Relaxed structures from a DFT study of N on O's site in a stack of monoclinic ZrO2(010) between TiN(001) electrodes with 5.5 more O per nm²

They can include metastable forms and reference structures, such as a clean host or a free molecule. Learned potentials proposed many of the starting structures, and made any amorphous part.

A periodic cell (N61O123Ti60Zr56), relaxed in r2SCAN:
300
Lattice="10.6607 0 0 3.6445 10.1684 0 0.5174 -0.2549 30.6042" pbc="T T T"
Ti 5.837 7.71 0.004
N 4.841 1.317 0.146
N 11.247 2.258 0.112
N 11.959 6.404 0.134
Ti 9.871 6.665 0.055
N 6.123 9.852 0.104
N 8.936 0.423 0.192
N 7.217 3.038 0.155
N 3.056 3.894 0.189
N 9.569 4.699 0.244
N 5.411 5.627 0.187
N 7.845 7.242 0.224
N 3.681 8.143 0.19
N 10.228 8.945 0.221
Ti 11.328 2.154 2.123
N 0.366 0.086 2.216
Ti 8.979 0.501 2.192
N 6.886 0.923 2.191
Ti 4.801 1.347 2.179
N 2.737 1.766 2.196
N 9.265 2.593 2.198
Ti 7.206 3.02 2.213
N 5.12 3.469 2.167
Ti 3.045 3.832 2.214
N 11.657 4.294 2.158
Ti 9.582 4.67 2.24
N 7.501 5.145 2.219
Ti 5.422 5.587 2.25
N 3.368 6.025 2.181
Ti 11.975 6.421 2.231
N 9.905 6.821 2.209
N 5.763 7.722 2.188
Ti 3.689 8.191 2.208
N 12.282 8.539 2.19
N 8.152 9.389 2.159
Ti 6.06 9.886 2.174
Ti 7.837 7.256 2.265
Ti 10.23 8.983 2.256
N 8.953 0.501 4.344
Ti 6.892 0.92 4.336
N 4.812 1.34 4.308
Ti 2.74 1.753 4.328
N 11.342 2.181 4.319
Ti 9.282 2.599 4.338
N 7.204 3.036 4.321
Ti 5.122 3.458 4.322
N 3.059 3.879 4.323
Ti 11.667 4.274 4.283
N 9.585 4.715 4.347
Ti 7.506 5.144 4.337
N 5.437 5.59 4.33
Ti 3.361 6.013 4.299
N 11.966 6.42 4.336
Ti 9.906 6.827 4.333
N 7.827 7.271 4.349
Ti 5.75 7.719 4.308
N 3.684 8.137 4.343
Ti 12.284 8.561 4.347
N 10.211 8.962 4.339
Ti 8.143 9.397 4.283
N 6.07 9.823 4.313
Ti 0.352 0.094 4.362
Ti 4.807 1.297 6.42
N 2.761 1.748 6.448
Ti 7.231 3.033 6.411
N 5.148 3.461 6.435
Ti 3.033 3.903 6.448
N 11.661 4.298 6.401
N 7.503 5.16 6.436
Ti 5.423 5.628 6.421
Ti 7.816 7.3 6.432
Ti 3.685 8.109 6.449
Ti 10.18 8.985 6.429
N 8.134 9.387 6.426
N 0.34 0.071 6.486
Ti 8.957 0.545 6.459
N 6.889 0.923 6.471
Ti 11.354 2.218 6.51
N 9.286 2.609 6.499
Ti 9.614 4.679 6.465
N 3.364 6.015 6.479
Ti 11.973 6.376 6.472
N 9.891 6.829 6.476
N 5.744 7.708 6.477
N 12.273 8.578 6.471
Ti 6.074 9.799 6.459
N 4.88 1.387 8.398
N 3.195 3.861 8.406
N 5.451 5.58 8.411
N 11.953 6.603 8.404
N 5.984 9.792 8.434
N 11.392 2.079 8.458
N 7.223 3.035 8.509
N 9.454 4.732 8.457
N 7.859 7.266 8.515
N 10.178 8.966 8.466
N 8.92 0.562 8.596
Ti 5.176 3.482 8.573
N 3.664 8.11 8.583
Ti 6.883 0.963 8.7
Ti 7.441 5.176 8.745
Ti 9.941 6.65 8.685
Ti 12.226 8.529 8.689
Ti 0.287 0.137 8.793
Ti 5.71 7.747 8.834
Ti 3.347 6.03 8.917
Ti 2.963 1.495 8.956
Ti 9.248 2.727 9.003
Ti 8.302 9.152 9.085
Ti 12.109 3.781 9.439
O 3.727 0.396 10.307
O 2.146 5.287 10.378
O 5.095 3.394 10.524
O 10.545 3.499 10.538
O 10.155 6.218 10.532
O 6.743 0.801 10.599
N 2.368 2.624 10.559
O 7.435 5.101 10.564
O 4.39 6.141 10.581
O 6.121 8.165 10.551
O 11.984 8.606 10.578
O 10.714 0.507 10.651
O 8.931 8.58 10.77
O 8.447 2.521 10.953
Zr 8.752 0.293 11.512
Zr 3.581 4.441 11.586
Zr 9.081 4.631 11.595
Zr 6.398 2.502 11.873
Zr 11.535 2.158 12.036
Zr 10.603 7.58 11.991
Zr 7.86 9.78 12.009
Zr 5.251 7.234 12.143
O 4.879 1.295 12.84
O 3.673 6.087 12.947
O 9.096 6.275 12.861
O 10.017 1.099 13
O 2.165 0.951 13.129
O 2.277 3.577 13.085
O 10.336 3.636 13.139
O 4.994 3.705 13.131
O 7.661 3.715 13.121
O 12.053 8.878 13.055
O 7.454 1.117 13.168
O 4.162 8.601 13.165
O 6.747 8.599 13.193
O 11.649 6.329 13.317
O 9.407 8.814 13.25
O 6.393 6.172 13.409
Zr 13.311 7.416 14.099
Zr 3.591 2.295 14.169
Zr 8.911 2.344 14.211
Zr 8.042 7.3 14.251
Zr 6.223 4.552 14.645
Zr 11.575 4.644 14.599
Zr 5.351 9.62 14.603
Zr 10.741 9.707 14.649
O 3.436 0.576 15.305
O 8.718 0.657 15.419
O 2.537 5.724 15.375
O 7.892 5.66 15.431
O 2.137 3.204 15.694
O 4.784 3.201 15.677
O 7.463 3.175 15.743
O 10.145 3.244 15.69
O 3.906 8.303 15.689
O 9.259 8.289 15.731
O 11.913 8.319 15.706
O 6.572 8.288 15.757
O 0.77 0.636 15.981
O 6.067 0.642 16.006
O 10.571 5.717 16.025
O 5.244 5.685 16.056
Zr 3.542 4.615 16.765
Zr 8.907 4.586 16.825
Zr 8.025 9.678 16.784
Zr 13.374 9.686 16.779
Zr 6.181 2.309 17.239
Zr 11.532 2.317 17.211
Zr 5.32 7.392 17.235
Zr 10.664 7.406 17.228
O 4.465 1.228 17.932
O 9.824 1.236 17.942
O 3.608 6.316 17.94
O 8.965 6.312 17.957
O 2.293 3.701 18.26
O 4.961 3.702 18.337
O 7.63 3.696 18.295
O 10.303 3.704 18.338
O 4.109 8.796 18.34
O 6.775 8.782 18.282
O 9.439 8.796 18.346
O 12.107 8.786 18.261
O 1.811 1.224 18.656
O 7.134 1.223 18.672
O 6.277 6.312 18.687
O 11.61 6.317 18.684
Zr 3.52 2.315 19.386
Zr 8.863 2.303 19.394
Zr 8.001 7.395 19.398
Zr 13.333 7.401 19.394
Zr 6.234 4.593 19.838
Zr 11.564 4.601 19.832
Zr 5.382 9.681 19.834
Zr 10.708 9.677 19.836
O 3.463 0.59 20.534
O 8.79 0.589 20.538
O 2.634 5.671 20.533
O 7.96 5.668 20.539
O 2.131 3.206 20.938
O 4.795 3.199 20.878
O 10.119 3.206 20.873
O 3.946 8.284 20.881
O 6.605 8.285 20.946
O 9.273 8.281 20.884
O 11.938 8.285 20.935
O 7.463 3.206 20.97
O 0.776 0.602 21.265
O 6.132 0.584 21.291
O 5.302 5.665 21.307
O 10.621 5.668 21.297
Zr 3.574 4.588 22.001
Zr 8.9 4.586 22.015
Zr 8.04 9.67 21.999
Zr 13.384 9.68 21.994
Zr 6.189 2.319 22.439
Zr 11.511 2.333 22.429
Zr 10.664 7.395 22.428
Zr 5.344 7.387 22.451
O 4.489 1.211 23.146
O 9.804 1.22 23.187
O 3.619 6.302 23.154
O 8.938 6.315 23.151
O 2.304 3.717 23.491
O 7.655 3.706 23.546
O 10.31 3.716 23.534
O 4.09 8.771 23.525
O 6.764 8.765 23.485
O 9.429 8.777 23.535
O 12.093 8.79 23.467
O 4.98 3.695 23.555
O 1.825 1.225 23.803
O 7.158 1.259 23.879
O 6.266 6.292 23.929
O 11.63 6.307 23.876
Zr 3.52 2.301 24.581
Zr 8.891 2.326 24.642
Zr 7.971 7.363 24.608
Zr 13.305 7.369 24.588
Zr 5.311 9.723 25.014
Zr 10.676 9.71 24.973
Zr 6.274 4.56 25.103
Zr 11.6 4.619 25.076
O 3.333 0.61 25.736
O 7.918 5.716 25.833
O 8.636 0.698 25.881
O 2.616 5.682 25.876
O 3.842 8.3 26.049
O 4.829 3.128 26.081
O 2.187 3.168 26.133
O 10.214 3.278 26.053
O 9.199 8.284 26.09
O 11.887 8.381 26.086
O 6.49 8.337 26.182
O 5.876 0.537 26.335
O 11.243 0.673 26.304
O 7.524 3.236 26.306
O 10.568 5.839 26.401
O 5.196 5.602 26.465
Zr 7.893 9.65 27.207
Zr 13.313 9.673 27.238
Zr 3.607 4.418 27.276
Zr 9.079 4.674 27.27
Zr 5.121 7.336 27.519
Zr 6.216 2.113 27.552
Zr 11.56 2.256 27.629
Zr 10.587 7.643 27.59
O 4.431 1.137 28.373
O 4.206 8.927 28.461
O 10.027 3.312 28.576
O 2.058 3.789 28.626
O 12.261 8.384 28.635
O 2.084 0.811 28.66
O 7.439 0.96 28.685
O 10.211 0.98 28.691
O 5.285 3.513 28.702
O 3.896 5.994 28.663
O 9.148 8.791 28.667
O 7.769 4.836 28.765
O 10.14 6.163 28.812
O 6.579 7.616 28.789
Ti 0.763 -0.112 29.955
Ti 3.36 1.24 30.041
Ti 9.796 2.395 30.245
Ti 7.39 0.764 30.482
Ti 12.296 4.017 30.524
Ti 7.961 4.891 30.522
Ti 12.682 8.304 30.544
Ti 5.524 3.337 30.572
Ti 3.892 5.895 30.565
Ti 8.81 9.022 30.581

A periodic cell (N61O123Ti60Zr56), relaxed in r2SCAN:
300
Lattice="10.6607 0 0 3.6445 10.1684 0 0.5174 -0.2549 30.6042" pbc="T T T"
Ti 5.839 7.705 0.013
N 11.26 2.25 0.119
N 11.965 6.398 0.141
Ti 9.882 6.654 0.062
N 6.129 9.844 0.116
N 8.942 0.416 0.199
N 4.845 1.307 0.159
N 7.22 3.033 0.161
N 3.061 3.889 0.199
N 5.417 5.62 0.194
N 7.851 7.241 0.233
N 3.688 8.136 0.196
N 10.231 8.944 0.228
N 9.577 4.693 0.25
Ti 11.336 2.147 2.143
N 0.374 0.08 2.228
Ti 8.989 0.495 2.201
N 6.892 0.915 2.2
Ti 4.803 1.341 2.191
N 2.743 1.76 2.206
N 9.27 2.586 2.197
Ti 7.21 3.014 2.217
N 5.126 3.461 2.175
Ti 3.049 3.823 2.229
N 11.664 4.287 2.172
N 7.507 5.138 2.222
N 3.376 6.019 2.185
Ti 11.984 6.41 2.248
N 9.911 6.815 2.213
N 5.771 7.716 2.196
Ti 3.698 8.19 2.213
N 12.289 8.533 2.191
N 8.158 9.383 2.178
Ti 6.068 9.88 2.192
Ti 9.587 4.661 2.254
Ti 5.431 5.578 2.261
Ti 7.842 7.25 2.274
Ti 10.235 8.982 2.264
N 8.961 0.493 4.346
Ti 6.896 0.917 4.346
N 4.819 1.333 4.319
Ti 2.744 1.753 4.347
N 11.344 2.18 4.319
Ti 9.284 2.595 4.338
N 7.21 3.025 4.328
Ti 5.127 3.439 4.333
N 3.064 3.877 4.327
Ti 11.671 4.279 4.305
N 9.593 4.705 4.349
Ti 7.514 5.128 4.342
N 5.446 5.58 4.339
Ti 3.378 6.008 4.302
N 11.977 6.41 4.332
Ti 9.908 6.817 4.337
N 7.832 7.262 4.345
Ti 5.757 7.717 4.316
N 3.697 8.127 4.348
Ti 12.297 8.543 4.346
N 10.222 8.955 4.333
Ti 8.147 9.402 4.323
N 6.078 9.819 4.321
Ti 0.366 0.084 4.378
Ti 4.823 1.32 6.428
Ti 7.242 3.016 6.436
Ti 3.055 3.894 6.436
Ti 9.6 4.674 6.447
Ti 5.426 5.607 6.434
Ti 12.002 6.393 6.423
Ti 7.799 7.26 6.416
Ti 10.234 8.957 6.407
N 0.355 0.072 6.527
Ti 8.966 0.527 6.465
N 6.897 0.908 6.483
N 2.754 1.759 6.479
Ti 11.335 2.208 6.474
N 9.285 2.599 6.481
N 5.147 3.44 6.461
N 11.666 4.299 6.496
N 7.518 5.141 6.463
N 3.38 6.005 6.485
N 9.899 6.822 6.478
N 5.752 7.702 6.481
Ti 3.705 8.096 6.468
N 12.296 8.542 6.49
N 8.151 9.377 6.464
Ti 6.058 9.805 6.455
N 3.124 3.873 8.418
N 5.468 5.541 8.43
N 11.966 6.458 8.435
N 10.237 8.915 8.433
N 4.85 1.33 8.462
N 11.352 2.187 8.464
N 7.223 3.013 8.509
N 9.567 4.691 8.48
N 7.819 7.249 8.484
N 6.061 9.813 8.466
N 8.94 0.537 8.594
Ti 5.157 3.422 8.592
Ti 9.895 6.791 8.627
N 3.683 8.122 8.579
Ti 0.317 0.134 8.743
Ti 6.903 0.941 8.693
Ti 7.442 5.183 8.716
Ti 12.241 8.479 8.689
Ti 8.234 9.315 8.653
Ti 2.771 1.768 8.805
Ti 11.717 4.329 8.929
Ti 3.375 5.969 8.922
Ti 5.752 7.809 8.86
Ti 9.345 2.702 9.059
O 2.109 5.101 10.348
O 8.537 9.121 10.447
O 5.118 3.399 10.54
O 10.704 3.611 10.494
O 7.456 5.093 10.544
O 10.033 6.402 10.507
O 10.708 0.561 10.64
O 6.863 0.834 10.603
O 3.17 1.134 10.608
O 4.337 6.13 10.594
O 5.992 8.257 10.61
O 12.014 8.574 10.594
N 2.532 2.416 10.681
O 8.587 2.554 10.945
Zr 8.776 0.273 11.501
Zr 3.572 4.418 11.582
Zr 9.113 4.668 11.55
Zr 6.411 2.492 11.874
Zr 7.585 9.908 11.923
Zr 11.463 2.186 11.989
Zr 10.666 7.559 12.054
Zr 5.206 7.229 12.164
O 4.852 1.278 12.812
O 9.127 6.254 12.875
O 10.022 1.093 13.019
O 3.659 6.077 12.974
O 2.142 0.958 13.123
O 2.257 3.589 13.094
O 10.315 3.647 13.119
O 4.989 3.685 13.134
O 7.657 3.714 13.091
O 9.375 8.817 13.104
O 12.061 8.884 13.079
O 7.45 1.122 13.158
O 4.135 8.602 13.187
O 6.718 8.614 13.198
O 11.666 6.324 13.308
O 6.404 6.169 13.372
Zr 13.311 7.42 14.136
Zr 3.578 2.303 14.162
Zr 8.897 2.349 14.199
Zr 8.035 7.323 14.199
Zr 6.214 4.567 14.633
Zr 11.567 4.618 14.601
Zr 5.327 9.639 14.611
Zr 10.695 9.718 14.608
O 3.407 0.595 15.309
O 8.674 0.663 15.414
O 2.507 5.728 15.396
O 7.877 5.685 15.411
O 2.122 3.206 15.696
O 4.769 3.213 15.675
O 7.448 3.193 15.727
O 10.134 3.25 15.676
O 3.883 8.312 15.706
O 9.244 8.316 15.666
O 11.882 8.331 15.693
O 6.554 8.303 15.754
O 0.737 0.649 15.981
O 6.04 0.658 15.979
O 5.226 5.702 16.037
O 10.551 5.725 16.005
Zr 3.534 4.619 16.768
Zr 8.888 4.604 16.803
Zr 8.009 9.685 16.77
Zr 13.34 9.704 16.773
Zr 6.167 2.316 17.227
Zr 11.515 2.323 17.217
Zr 5.309 7.403 17.234
Zr 10.653 7.41 17.212
O 4.452 1.233 17.923
O 9.805 1.248 17.939
O 3.605 6.318 17.945
O 8.948 6.326 17.937
O 2.282 3.706 18.26
O 4.951 3.706 18.332
O 7.616 3.704 18.281
O 10.289 3.716 18.329
O 4.095 8.804 18.341
O 6.763 8.791 18.279
O 9.429 8.803 18.32
O 12.093 8.791 18.254
O 1.796 1.229 18.655
O 7.12 1.23 18.66
O 6.268 6.318 18.68
O 11.598 6.324 18.669
Zr 3.51 2.318 19.384
Zr 8.846 2.317 19.389
Zr 7.991 7.402 19.39
Zr 13.323 7.409 19.389
Zr 6.223 4.6 19.833
Zr 11.553 4.608 19.826
Zr 5.37 9.684 19.833
Zr 10.696 9.684 19.826
O 3.453 0.594 20.53
O 8.777 0.597 20.529
O 2.621 5.678 20.53
O 7.954 5.672 20.528
O 2.12 3.212 20.934
O 4.785 3.205 20.874
O 10.109 3.213 20.867
O 3.935 8.289 20.881
O 6.596 8.289 20.943
O 9.264 8.29 20.87
O 11.927 8.293 20.929
O 7.451 3.213 20.965
O 0.766 0.608 21.264
O 6.123 0.59 21.285
O 5.293 5.67 21.303
O 10.612 5.676 21.292
Zr 3.565 4.594 21.998
Zr 8.892 4.593 22.012
Zr 8.032 9.674 21.997
Zr 13.372 9.687 21.99
Zr 6.181 2.323 22.439
Zr 11.503 2.338 22.428
Zr 10.657 7.4 22.427
Zr 5.336 7.391 22.452
O 4.479 1.217 23.142
O 8.929 6.322 23.145
O 9.794 1.227 23.182
O 3.611 6.307 23.152
O 2.298 3.721 23.489
O 7.648 3.709 23.543
O 10.302 3.722 23.532
O 4.082 8.777 23.524
O 6.757 8.769 23.484
O 9.423 8.782 23.531
O 12.086 8.794 23.464
O 4.972 3.699 23.554
O 1.816 1.23 23.805
O 7.149 1.262 23.879
O 6.259 6.296 23.929
O 11.621 6.312 23.875
Zr 3.514 2.306 24.581
Zr 8.884 2.33 24.643
Zr 7.965 7.366 24.611
Zr 13.299 7.374 24.59
Zr 5.304 9.725 25.016
Zr 10.671 9.712 24.974
Zr 6.269 4.563 25.105
Zr 11.595 4.621 25.077
O 3.329 0.614 25.735
O 7.916 5.716 25.832
O 8.635 0.697 25.878
O 2.611 5.685 25.875
O 4.826 3.13 26.082
O 2.183 3.171 26.135
O 10.211 3.277 26.052
O 3.838 8.302 26.05
O 9.196 8.287 26.09
O 11.883 8.382 26.087
O 6.486 8.341 26.185
O 5.872 0.54 26.336
O 11.241 0.673 26.31
O 7.521 3.237 26.306
O 10.564 5.839 26.404
O 5.192 5.606 26.464
Zr 7.889 9.658 27.207
Zr 13.31 9.675 27.245
Zr 3.607 4.421 27.278
Zr 9.079 4.669 27.275
Zr 5.119 7.337 27.528
Zr 6.216 2.113 27.558
Zr 11.563 2.252 27.637
Zr 10.587 7.64 27.591
O 4.435 1.134 28.382
O 4.202 8.925 28.465
O 10.032 3.311 28.58
O 2.064 3.786 28.632
O 12.258 8.38 28.639
O 2.089 0.804 28.666
O 7.438 0.956 28.689
O 10.212 0.98 28.698
O 5.286 3.512 28.707
O 3.899 5.99 28.668
O 9.145 8.788 28.669
O 7.774 4.832 28.771
O 10.146 6.162 28.818
O 6.578 7.611 28.796
Ti 0.763 -0.115 29.965
Ti 3.359 1.23 30.057
Ti 9.805 2.395 30.26
Ti 7.394 0.76 30.488
Ti 12.304 4.009 30.527
Ti 7.968 4.884 30.531
Ti 5.526 3.338 30.577
Ti 3.895 5.89 30.576
Ti 12.688 8.298 30.551
Ti 8.817 9.011 30.57

A periodic cell (N61O123Ti60Zr56), relaxed in r2SCAN:
300
Lattice="10.6607 0 0 3.6445 10.1684 0 0.5174 -0.2549 30.6042" pbc="T T T"
Ti 5.812 7.714 0.019
N 11.22 2.267 0.134
N 11.936 6.405 0.149
Ti 9.852 6.664 0.064
N 6.102 9.852 0.119
N 8.916 0.429 0.203
N 4.819 1.321 0.16
N 7.196 3.043 0.168
N 3.03 3.906 0.203
N 5.392 5.629 0.195
N 7.825 7.248 0.241
N 3.658 8.153 0.198
N 10.205 8.953 0.235
N 9.542 4.708 0.264
Ti 11.303 2.163 2.133
N 0.344 0.094 2.232
Ti 8.957 0.513 2.207
N 6.859 0.933 2.201
Ti 4.774 1.356 2.191
N 2.709 1.774 2.213
N 9.242 2.602 2.22
Ti 7.184 3.032 2.224
N 5.094 3.477 2.178
Ti 3.013 3.837 2.234
N 11.631 4.295 2.179
N 7.476 5.15 2.236
N 3.346 6.031 2.186
Ti 11.95 6.429 2.249
N 9.88 6.827 2.224
N 5.739 7.721 2.202
Ti 3.667 8.192 2.215
N 12.258 8.545 2.195
N 8.125 9.395 2.177
Ti 6.036 9.891 2.198
Ti 9.563 4.665 2.257
Ti 5.394 5.59 2.255
Ti 7.81 7.257 2.284
Ti 10.202 8.994 2.269
N 8.929 0.507 4.33
N 4.781 1.355 4.314
N 11.315 2.19 4.335
N 7.176 3.047 4.329
Ti 5.093 3.468 4.319
N 3.031 3.893 4.34
Ti 11.642 4.311 4.31
Ti 3.337 6.015 4.303
Ti 5.716 7.715 4.326
N 10.182 8.978 4.319
Ti 8.105 9.419 4.317
N 6.037 9.825 4.318
Ti 0.332 0.092 4.371
Ti 6.858 0.942 4.35
Ti 2.703 1.766 4.363
Ti 9.263 2.613 4.382
N 9.56 4.731 4.364
Ti 7.481 5.15 4.353
N 5.412 5.589 4.36
N 11.94 6.43 4.35
Ti 9.872 6.83 4.36
N 7.794 7.277 4.35
N 3.658 8.14 4.355
Ti 12.261 8.557 4.357
Ti 8.953 0.54 6.418
Ti 4.782 1.35 6.413
Ti 7.193 3.069 6.421
Ti 3.009 3.919 6.443
N 11.653 4.321 6.444
Ti 7.728 7.274 6.401
Ti 10.153 9.017 6.359
N 8.094 9.402 6.445
Ti 6.018 9.799 6.421
N 0.319 0.072 6.48
N 6.856 0.947 6.473
N 2.716 1.751 6.48
Ti 11.323 2.244 6.506
N 9.268 2.627 6.524
N 5.12 3.449 6.456
Ti 9.62 4.686 6.489
N 7.503 5.161 6.463
Ti 5.366 5.597 6.521
N 3.332 6.004 6.469
Ti 11.988 6.39 6.453
N 9.844 6.875 6.489
N 5.703 7.696 6.525
Ti 3.669 8.087 6.472
N 12.236 8.589 6.468
N 5.515 5.47 8.441
N 10.131 9.025 8.431
N 4.805 1.34 8.461
N 11.313 2.089 8.518
N 7.189 3.048 8.493
N 3.164 3.618 8.452
N 9.592 4.719 8.533
N 11.855 6.682 8.472
Ti 9.762 6.994 8.532
N 6.025 9.806 8.478
N 8.911 0.548 8.558
Ti 6.829 0.984 8.634
N 7.748 7.302 8.552
N 3.616 8.212 8.576
Ti 12.113 8.694 8.603
Ti 2.657 1.66 8.655
Ti 9.318 2.589 8.708
Ti 5.188 3.439 8.672
Ti 8.152 9.414 8.671
Ti 0.273 0.068 8.815
Ti 7.473 5.159 8.761
Ti 5.776 7.758 8.864
N 2.717 4.485 9.396
Ti 3.09 6.451 9.358
Ti 11.415 5.006 9.486
O 10.064 6.357 10.412
O 11.882 8.703 10.533
O 8.39 9.529 10.457
O 6.945 1.094 10.562
O 2.473 1.61 10.626
O 4.95 3.395 10.585
O 7.482 4.996 10.56
O 4.514 6.303 10.617
O 5.955 8.434 10.645
O 10.731 0.266 10.671
O 9.229 2.433 10.727
O 12.659 6.127 10.901
O 11.097 4.01 10.995
Zr 8.733 0.296 11.465
Zr 3.322 -0.032 11.625
Zr 9.117 4.549 11.612
Zr 3.483 4.616 11.608
Zr 11.356 2.104 11.813
Zr 6.155 2.374 11.982
Zr 10.934 7.377 12.017
Zr 5.329 7.287 12.223
O 4.626 1.212 12.69
O 9.25 6.135 12.835
O 2.283 3.538 12.937
O 9.969 1.081 12.955
O 7.634 3.567 12.977
O 3.8 6.092 13.023
O 9.648 8.586 13.129
O 6.842 8.712 13.132
O 12.224 8.794 13.062
O 1.988 0.979 13.173
O 7.38 1.032 13.156
O 4.94 3.694 13.168
O 10.277 3.546 13.25
O 6.545 6.166 13.331
O 4.234 8.593 13.272
O 11.765 6.251 13.452
Zr 8.177 7.339 14.091
Zr 3.535 2.307 14.151
Zr 8.886 2.284 14.223
Zr 13.394 7.395 14.214
Zr 6.257 4.587 14.625
Zr 11.565 4.552 14.623
Zr 10.755 9.598 14.575
Zr 5.396 9.623 14.663
O 3.45 0.592 15.302
O 7.98 5.651 15.334
O 8.741 0.588 15.396
O 2.587 5.649 15.408
O 2.126 3.146 15.656
O 4.787 3.185 15.667
O 7.446 3.179 15.693
O 10.12 3.178 15.745
O 6.627 8.267 15.738
O 9.298 8.264 15.668
O 11.953 8.258 15.718
O 3.947 8.276 15.763
O 0.782 0.605 16.033
O 6.1 0.595 15.962
O 5.303 5.677 16.04
O 10.618 5.654 16.052
Zr 8.062 9.649 16.745
Zr 3.582 4.58 16.779
Zr 8.901 4.582 16.794
Zr 13.378 9.673 16.802
Zr 6.188 2.267 17.201
Zr 11.526 2.297 17.229
Zr 5.364 7.387 17.242
Zr 10.691 7.37 17.224
O 4.479 1.198 17.907
O 8.975 6.3 17.933
O 9.83 1.212 17.962
O 3.662 6.284 17.954
O 2.308 3.672 18.242
O 4.985 3.663 18.336
O 7.636 3.667 18.263
O 6.798 8.764 18.271
O 9.463 8.771 18.322
O 12.126 8.758 18.27
O 10.307 3.687 18.359
O 4.132 8.77 18.364
O 1.819 1.207 18.675
O 7.143 1.2 18.658
O 6.307 6.287 18.686
O 11.634 6.293 18.683
Zr 3.54 2.283 19.376
Zr 8.864 2.297 19.393
Zr 8.022 7.377 19.389
Zr 13.362 7.372 19.395
Zr 6.248 4.569 19.83
Zr 11.575 4.577 19.835
Zr 5.397 9.661 19.841
Zr 10.724 9.659 19.828
O 3.488 0.565 20.527
O 8.798 0.574 20.537
O 2.651 5.645 20.533
O 7.986 5.641 20.524
O 2.143 3.182 20.934
O 4.806 3.176 20.876
O 10.127 3.184 20.885
O 3.96 8.26 20.894
O 6.623 8.261 20.945
O 9.291 8.264 20.874
O 11.955 8.265 20.937
O 7.471 3.187 20.964
O 0.792 0.578 21.276
O 6.148 0.563 21.293
O 5.32 5.641 21.305
O 10.639 5.647 21.302
Zr 3.587 4.564 21.999
Zr 8.91 4.569 22.015
Zr 8.056 9.649 21.999
Zr 13.392 9.663 21.993
Zr 6.196 2.299 22.438
Zr 11.518 2.316 22.43
Zr 5.352 7.367 22.449
Zr 10.678 7.379 22.426
O 4.493 1.194 23.144
O 8.944 6.302 23.145
O 9.809 1.204 23.189
O 3.627 6.281 23.153
O 2.31 3.7 23.491
O 7.66 3.689 23.545
O 10.317 3.699 23.542
O 6.772 8.748 23.485
O 4.099 8.751 23.53
O 9.439 8.76 23.534
O 12.102 8.774 23.47
O 4.987 3.675 23.558
O 1.828 1.209 23.81
O 7.162 1.243 23.883
O 6.271 6.275 23.934
O 11.633 6.292 23.883
Zr 3.524 2.285 24.581
Zr 8.895 2.31 24.643
Zr 7.978 7.345 24.605
Zr 13.315 7.349 24.587
Zr 5.315 9.706 25.017
Zr 10.684 9.695 24.976
Zr 6.275 4.543 25.106
Zr 11.604 4.602 25.082
O 3.339 0.594 25.736
O 7.926 5.699 25.832
O 8.643 0.681 25.882
O 2.623 5.666 25.877
O 4.827 3.115 26.084
O 2.188 3.152 26.142
O 10.211 3.263 26.061
O 3.847 8.283 26.053
O 9.209 8.267 26.09
O 11.895 8.363 26.091
O 6.496 8.32 26.187
O 5.885 0.523 26.342
O 11.249 0.657 26.31
O 7.52 3.222 26.315
O 10.576 5.819 26.419
O 5.206 5.585 26.478
Zr 7.902 9.634 27.199
Zr 13.318 9.657 27.239
Zr 3.609 4.405 27.288
Zr 9.072 4.659 27.276
Zr 5.122 7.322 27.528
Zr 6.2 2.108 27.563
Zr 11.55 2.246 27.634
Zr 10.593 7.626 27.59
O 4.421 1.109 28.379
O 4.207 8.921 28.466
O 10.022 3.309 28.591
O 2.044 3.788 28.634
O 12.25 8.383 28.647
O 2.065 0.821 28.68
O 7.422 0.964 28.703
O 10.195 0.971 28.694
O 5.254 3.5 28.71
O 3.885 5.99 28.669
O 9.145 8.773 28.673
O 7.759 4.831 28.771
O 10.129 6.159 28.826
O 6.569 7.614 28.805
Ti 0.743 -0.117 29.963
Ti 3.351 1.227 30.052
Ti 9.775 2.392 30.254
Ti 7.369 0.769 30.497
Ti 12.282 4.021 30.521
Ti 7.938 4.892 30.531
Ti 5.499 3.339 30.596
Ti 3.871 5.897 30.578
Ti 12.664 8.311 30.558
Ti 8.793 9.012 30.569
